Relaxed surfaces of CrCoB8 (P2/m)

Miller indices refer to the conventional cell with roughly a = 5.4 Å, b = 2.9 Å, c = 4.6 Å, beta = 90.5°. A slab's termination, or an adsorbate's site, needn't be the most stable one. Unless it was free, the lattice is the bulk crystal's, which may come from another functional.

A (011) slab (48 B, 6 Co and 6 Cr atoms), relaxed in r2SCAN:
60
Lattice="5.3394 0 0 0.0336 5.4942 0 0 0 27.8824" pbc="T T F"
B 1.785 2.928 7.186
B 1 0.16 7.256
B 4.755 0.472 7.5
B 3.343 3.288 7.462
Co 2.652 1.184 7.883
B 0.703 1.798 7.937
Cr 0.068 3.934 7.864
B 2.063 4.513 8.035
B 4.379 2.078 8.227
B 3.695 4.846 8.284
B 1.725 1.415 9.64
B 1.071 4.183 9.632
B 3.39 1.783 9.849
B 4.725 4.51 9.851
Cr 0.045 2.392 10.231
Co 2.718 5.148 10.279
B 0.699 0.257 10.6
B 2.042 3.001 10.612
B 4.367 0.574 10.809
B 3.711 3.337 10.811
B 1.073 2.635 12.104
B 1.75 5.363 12.114
B 3.389 0.226 12.328
B 4.741 2.965 12.316
Cr 0.046 0.834 12.691
Co 2.728 3.573 12.704
B 2.044 1.426 13.086
B 0.718 4.182 13.089
B 3.716 1.784 13.298
B 4.388 4.513 13.297
B 1.069 1.057 14.586
B 1.741 3.786 14.584
B 4.738 1.388 14.793
B 3.413 4.144 14.796
Co 2.728 1.997 15.179
Cr 0.072 4.736 15.192
B 0.715 2.605 15.566
B 2.067 5.344 15.555
B 3.707 0.207 15.768
B 4.384 2.936 15.779
B 1.746 2.233 17.071
B 1.09 4.997 17.073
B 3.414 2.569 17.271
B 4.758 5.314 17.282
Co 2.739 0.422 17.604
Cr 0.071 3.178 17.652
B 0.731 1.06 18.032
B 2.066 3.787 18.033
B 3.731 4.155 18.243
B 4.385 1.387 18.25
B 1.761 0.724 19.599
B 1.077 3.493 19.655
B 3.393 1.057 19.847
B 4.753 3.772 19.947
Cr 0.049 1.637 20.018
Co 2.805 4.387 19.999
B 2.113 2.282 20.42
B 0.701 5.098 20.383
B 4.456 5.411 20.627
B 3.671 2.642 20.697
